Relaxed structures: R-3m As(0001) on I4/m Ti4O5(101)

4 cells of As(0001) on 2 of Ti4O5(101), with [10-10] along [010]; the film is strained by +3.4% and +1.1% in the plane and −4.6% along its normal. The learned potential PET-MAD placed the film on the substrate, for up to three pairs of terminations. DFT then relaxed up to 6 Å on each side of the interface, with the rest of the substrate held and the rest of the film rigid, and the same atoms of each slab alone.

The interface (32 As, 40 O and 32 Ti atoms), relaxed in r2SCAN+rVV10:
104
Lattice="-4.2584 5.03 0 -5.9414 -5.03 0 0 0 40.32" pbc="T T F"
O -6.741 1.225 6.739
O -1.641 1.225 6.739
O -8.349 -1.254 7.398
O -3.249 -1.254 7.398
Ti -6.792 -2.488 7.727
Ti -5.95 2.542 7.727
O -5.047 -3.463 7.999
Ti -7.711 0.358 8.008
Ti -2.611 0.358 8.008
O -4.205 1.567 7.999
O -5.984 -0.81 8.527
O -5.142 4.22 8.527
Ti -4.295 -1.785 9.061
Ti -3.454 3.245 9.061
O -6.853 1.877 9.294
O -1.753 1.877 9.294
Ti -5.952 -4.387 9.617
Ti -5.111 0.643 9.617
O -8.36 -0.259 9.96
O -3.26 -0.259 9.96
O -5.111 -2.75 10.688
O -4.269 2.28 10.688
Ti -7.566 1.234 11.143
Ti -2.466 1.234 11.143
O -5.904 0.092 11.44
O -0.804 0.092 11.44
Ti -4.231 -1.103 11.605
Ti -3.389 3.927 11.605
O -7.675 -2.18 12.079
O -2.575 -2.18 12.079
Ti -6.004 -3.216 12.46
Ti -5.163 1.814 12.46
O -8.607 0.564 12.747
O -3.507 0.564 12.747
Ti -6.929 -0.611 13.075
Ti -1.829 -0.611 13.075
O -5.122 -1.663 13.514
O -4.281 3.367 13.514
O -5.97 0.908 14.152
O -0.87 0.908 14.152
Ti -9.263 -0.145 14.591
Ti -4.163 -0.145 14.591
O -7.592 -1.35 14.946
O -2.47 -1.347 14.913
Ti -5.933 -2.617 15.2
Ti -5.081 2.405 15.211
O -8.507 1.43 15.581
O -3.404 1.427 15.61
Ti -6.846 0.378 15.898
Ti -1.743 0.378 15.905
O -5.185 -0.902 16.221
O -4.325 4.139 16.227
Ti -3.468 -2.033 16.614
Ti -2.648 2.973 16.699
O -6.834 -3.124 17.014
O -5.988 1.936 17
O -2.474 -0.503 17.644
O -7.609 -0.525 17.654
Ti -5.798 -1.565 18.09
Ti -4.9 3.507 18.106
O -4.21 -2.814 18.336
O -3.369 2.209 18.476
Ti -6.823 1.028 18.77
O -5.038 0.018 18.942
Ti -1.762 1.017 18.892
O -5.912 -4.996 19.097
Ti -3.452 -1.147 19.395
Ti -8.538 -1.115 19.515
O -5.985 2.724 19.536
O -6.801 -2.363 19.564
Ti -5.107 -3.477 20.116
Ti -4.466 1.545 20.125
As -7.119 0.405 21.156
As -2.417 0.271 21.307
As -4.426 -1.374 21.775
As -3.584 3.544 21.983
As -6.09 -3.741 22.513
As -4.241 1.311 22.673
As -7.213 -1.439 22.878
As -7.902 1.804 23.034
As -5.065 -1.334 25.535
As -8.677 -0.092 25.537
As -2.089 1.203 25.521
As -5.714 2.46 25.524
As -5.842 -3.42 26.809
As -2.872 -0.905 26.809
As -6.486 0.353 26.809
As -3.515 2.868 26.809
As -3.644 -3.003 28.969
As -7.258 -1.745 28.969
As -0.673 -0.488 28.969
As -4.288 0.77 28.969
As -5.069 -1.32 30.216
As -8.683 -0.062 30.216
As -2.098 1.195 30.216
As -5.713 2.453 30.216
As -5.854 -3.387 32.408
As -2.883 -0.873 32.408
As -6.497 0.385 32.408
As -3.527 2.9 32.408
As -3.664 -2.964 33.67
As -7.278 -1.706 33.67
As -0.693 -0.449 33.67
As -4.308 0.809 33.67

The slab of I4/m Ti4O5(101) alone (40 O and 32 Ti atoms), relaxed in r2SCAN+rVV10:
72
Lattice="-4.2584 5.03 0 -5.9414 -5.03 0 0 0 26.88" pbc="T T F"
O -6.741 1.225 6.9
O -1.641 1.225 6.9
O -8.349 -1.254 7.559
O -3.249 -1.254 7.559
Ti -6.792 -2.488 7.888
Ti -5.95 2.542 7.888
O -5.047 -3.463 8.16
Ti -7.711 0.358 8.169
Ti -2.611 0.358 8.169
O -4.205 1.567 8.16
O -5.984 -0.81 8.688
O -5.142 4.22 8.688
Ti -4.295 -1.785 9.222
Ti -3.454 3.245 9.222
O -6.853 1.877 9.455
O -1.753 1.877 9.455
Ti -5.952 -4.387 9.778
Ti -5.111 0.643 9.778
O -8.36 -0.259 10.12
O -3.26 -0.259 10.12
O -5.111 -2.75 10.848
O -4.269 2.28 10.848
Ti -7.566 1.234 11.303
Ti -2.466 1.234 11.303
O -5.904 0.092 11.601
O -0.804 0.092 11.601
Ti -4.231 -1.103 11.766
Ti -3.389 3.927 11.766
O -7.675 -2.18 12.24
O -2.575 -2.18 12.24
Ti -6.004 -3.216 12.621
Ti -5.163 1.814 12.621
O -8.607 0.564 12.908
O -3.507 0.564 12.908
Ti -6.929 -0.611 13.235
Ti -1.829 -0.611 13.235
O -5.122 -1.663 13.675
O -4.281 3.367 13.675
O -5.97 0.908 14.312
O -0.87 0.908 14.312
Ti -9.263 -0.145 14.752
Ti -4.163 -0.145 14.752
O -7.591 -1.352 15.066
O -2.491 -1.352 15.067
Ti -5.925 -2.609 15.351
Ti -5.084 2.421 15.351
O -8.502 1.431 15.733
O -3.402 1.431 15.733
Ti -6.846 0.361 16.062
Ti -1.746 0.361 16.062
O -5.179 -0.894 16.406
O -4.338 4.136 16.406
Ti -3.49 -2.018 16.767
Ti -2.649 3.012 16.766
O -6.852 -3.112 17.149
O -6.011 1.918 17.149
O -7.577 -0.508 17.816
O -2.477 -0.508 17.816
Ti -5.871 -1.629 18.313
Ti -5.029 3.401 18.314
O -4.198 -2.809 18.46
O -3.356 2.222 18.46
Ti -6.715 1.102 18.966
Ti -1.616 1.102 18.966
O -5.059 -0.106 19.32
O -4.217 4.924 19.32
Ti -8.341 -1.218 19.566
Ti -3.242 -1.217 19.566
Ti -5.198 -3.485 19.987
Ti -4.356 1.546 19.987
O -6.792 -2.287 20.074
O -5.951 2.743 20.073

The strained slab of R-3m As(0001) alone (32 As atoms), relaxed in r2SCAN+rVV10:
32
Lattice="-4.2584 5.03 0 -5.9414 -5.03 0 0 0 25.6" pbc="T T F"
As -5.9 -3.423 6.969
As -2.929 -0.904 6.97
As -6.546 0.352 6.971
As -3.572 2.863 6.968
As -7.317 -1.747 8.25
As -3.704 -3.002 8.251
As -0.732 -0.492 8.25
As -4.349 0.768 8.251
As -5.138 -1.313 10.453
As -8.752 -0.055 10.452
As -2.166 1.202 10.453
As -5.781 2.46 10.453
As -5.913 -3.409 11.714
As -2.942 -0.894 11.714
As -6.556 0.363 11.714
As -3.586 2.878 11.714
As -3.714 -2.992 13.874
As -7.329 -1.734 13.874
As -0.744 -0.477 13.874
As -4.358 0.781 13.874
As -5.139 -1.309 15.121
As -8.754 -0.052 15.121
As -2.168 1.206 15.121
As -5.783 2.463 15.121
As -5.924 -3.377 17.312
As -2.953 -0.862 17.312
As -6.568 0.396 17.312
As -3.597 2.911 17.312
As -3.734 -2.953 18.575
As -7.349 -1.696 18.575
As -0.763 -0.438 18.575
As -4.378 0.819 18.575

The interface (32 As, 40 O and 32 Ti atoms), relaxed in r2SCAN+rVV10:
104
Lattice="-4.2584 5.03 0 -5.9414 -5.03 0 0 0 40.32" pbc="T T F"
O -8.32 -1.291 6.972
O -3.22 -1.291 6.972
Ti -6.712 -2.466 7.45
Ti -5.87 2.564 7.45
O -5.011 -3.557 7.451
O -4.17 1.473 7.451
Ti -7.725 0.278 7.855
Ti -2.625 0.278 7.855
O -5.982 -0.777 8.188
O -5.14 4.253 8.188
Ti -4.343 -1.907 8.506
Ti -3.501 3.124 8.506
O -6.925 1.967 9.002
O -1.825 1.967 9.002
Ti -6.04 -4.198 9.151
Ti -5.199 0.832 9.151
O -8.548 -0.291 9.617
O -3.449 -0.291 9.617
O -5.083 -2.708 10.306
O -4.242 2.322 10.306
Ti -7.572 1.226 10.765
Ti -2.472 1.226 10.765
O -5.882 0.094 11.04
O -0.782 0.094 11.04
Ti -4.216 -1.15 11.369
Ti -3.374 3.88 11.369
O -7.675 -2.204 11.735
O -6.833 2.826 11.735
Ti -6.004 -3.216 12.088
Ti -5.163 1.814 12.088
O -8.607 0.564 12.375
O -3.507 0.564 12.375
Ti -6.929 -0.611 12.703
Ti -1.829 -0.611 12.703
O -5.122 -1.663 13.143
O -4.281 3.367 13.143
O -5.97 0.908 13.78
O -0.87 0.908 13.78
Ti -9.263 -0.145 14.22
Ti -4.163 -0.145 14.22
O -7.585 -1.319 14.547
O -2.486 -1.319 14.547
Ti -5.923 -2.614 14.824
Ti -5.073 2.428 14.809
O -8.498 1.436 15.228
O -3.401 1.445 15.248
Ti -6.867 0.349 15.587
Ti -1.749 0.363 15.571
O -5.178 -0.868 15.821
O -4.335 4.149 15.847
Ti -3.514 -2.001 16.269
Ti -2.642 3.039 16.285
O -6.815 -3.102 16.635
O -5.957 1.957 16.603
O -2.577 -0.467 17.247
O -7.693 -0.52 17.305
Ti -5.862 -1.478 17.651
Ti -5.001 3.57 17.734
O -4.203 -2.724 18.023
O -3.294 2.375 18.165
Ti -6.635 0.963 18.27
Ti -1.6 0.971 18.375
O -4.982 -0.1 18.709
O -10.093 -0.059 18.798
Ti -3.16 -1.206 19.087
O -6.797 -2.336 19.275
O -5.871 2.604 19.301
Ti -8.418 -1.175 19.472
Ti -5.145 -3.41 19.664
O -7.716 0.611 19.785
Ti -4.313 1.414 19.817
O -2.59 0.468 19.928
As -3.974 -1.946 21.46
As -3.669 2.941 21.681
As -7.153 -0.58 21.94
As -6.35 -4.123 22.049
As -4.844 0.141 22.24
As -5.453 3.867 23.031
As -8.398 1.231 23.155
As -7.731 -2.493 23.337
As -9.352 -0.841 25.217
As -5.666 -2.074 25.316
As -2.667 0.42 25.304
As -6.294 1.664 25.323
As -6.419 -4.189 26.563
As -3.449 -1.674 26.563
As -7.063 -0.417 26.563
As -4.093 2.098 26.563
As -7.836 -2.514 28.723
As -4.865 0.001 28.723
As -8.479 1.258 28.723
As -5.509 3.773 28.723
As -5.646 -2.089 29.97
As -9.26 -0.832 29.97
As -2.675 0.426 29.97
As -6.29 1.683 29.97
As -6.431 -4.157 32.161
As -3.46 -1.642 32.161
As -7.074 -0.384 32.161
As -4.104 2.131 32.161
As -7.856 -2.476 33.423
As -4.885 0.039 33.423
As -8.499 1.297 33.423
As -5.529 3.812 33.423

The slab of I4/m Ti4O5(101) alone (40 O and 32 Ti atoms), relaxed in r2SCAN+rVV10:
72
Lattice="-4.2584 5.03 0 -5.9414 -5.03 0 0 0 26.88" pbc="T T F"
O -8.32 -1.291 6.822
O -3.22 -1.291 6.822
O -5.011 -3.557 7.301
Ti -6.712 -2.466 7.299
O -4.17 1.473 7.301
Ti -5.87 2.564 7.299
Ti -7.725 0.278 7.704
Ti -2.625 0.278 7.704
O -5.982 -0.777 8.037
O -5.14 4.253 8.037
Ti -4.343 -1.907 8.356
Ti -3.501 3.124 8.356
O -6.925 1.967 8.851
O -1.825 1.967 8.851
Ti -6.04 -4.198 9.001
Ti -5.199 0.832 9.001
O -8.548 -0.291 9.466
O -3.449 -0.291 9.466
O -5.083 -2.708 10.155
O -4.242 2.322 10.155
Ti -7.572 1.226 10.614
Ti -2.472 1.226 10.614
O -5.882 0.094 10.889
O -0.782 0.094 10.889
Ti -4.216 -1.15 11.218
Ti -3.374 3.88 11.218
O -7.675 -2.204 11.585
O -6.833 2.826 11.585
Ti -6.004 -3.216 11.938
Ti -5.163 1.814 11.938
O -8.607 0.564 12.224
O -3.507 0.564 12.224
Ti -6.929 -0.611 12.552
Ti -1.829 -0.611 12.552
O -5.122 -1.663 12.992
O -4.281 3.367 12.992
O -5.97 0.908 13.629
O -0.87 0.908 13.629
Ti -9.263 -0.145 14.069
Ti -4.163 -0.145 14.069
O -7.585 -1.319 14.397
O -2.486 -1.319 14.397
Ti -5.986 -2.612 14.746
Ti -5.144 2.418 14.746
O -8.523 1.413 15.057
O -3.423 1.413 15.057
Ti -6.821 0.406 15.416
Ti -1.721 0.406 15.416
O -5.162 -0.929 15.718
O -4.32 4.101 15.718
Ti -3.45 -2.103 16.067
Ti -2.609 2.927 16.067
O -6.787 -3.135 16.586
O -5.946 1.896 16.586
O -7.63 -0.529 17.089
O -2.53 -0.529 17.089
Ti -5.879 -1.54 17.632
Ti -5.037 3.49 17.632
O -4.154 -2.754 17.843
O -3.313 2.276 17.843
Ti -6.7 0.976 18.304
Ti -1.6 0.976 18.304
O -10.072 -0.066 18.613
O -4.973 -0.066 18.613
Ti -8.289 -1.101 18.964
Ti -3.188 -1.1 18.964
O -6.798 -2.352 19.336
O -5.956 2.678 19.336
Ti -5.133 -3.44 19.364
Ti -4.292 1.59 19.365
O -7.78 0.485 19.911
O -2.68 0.485 19.911
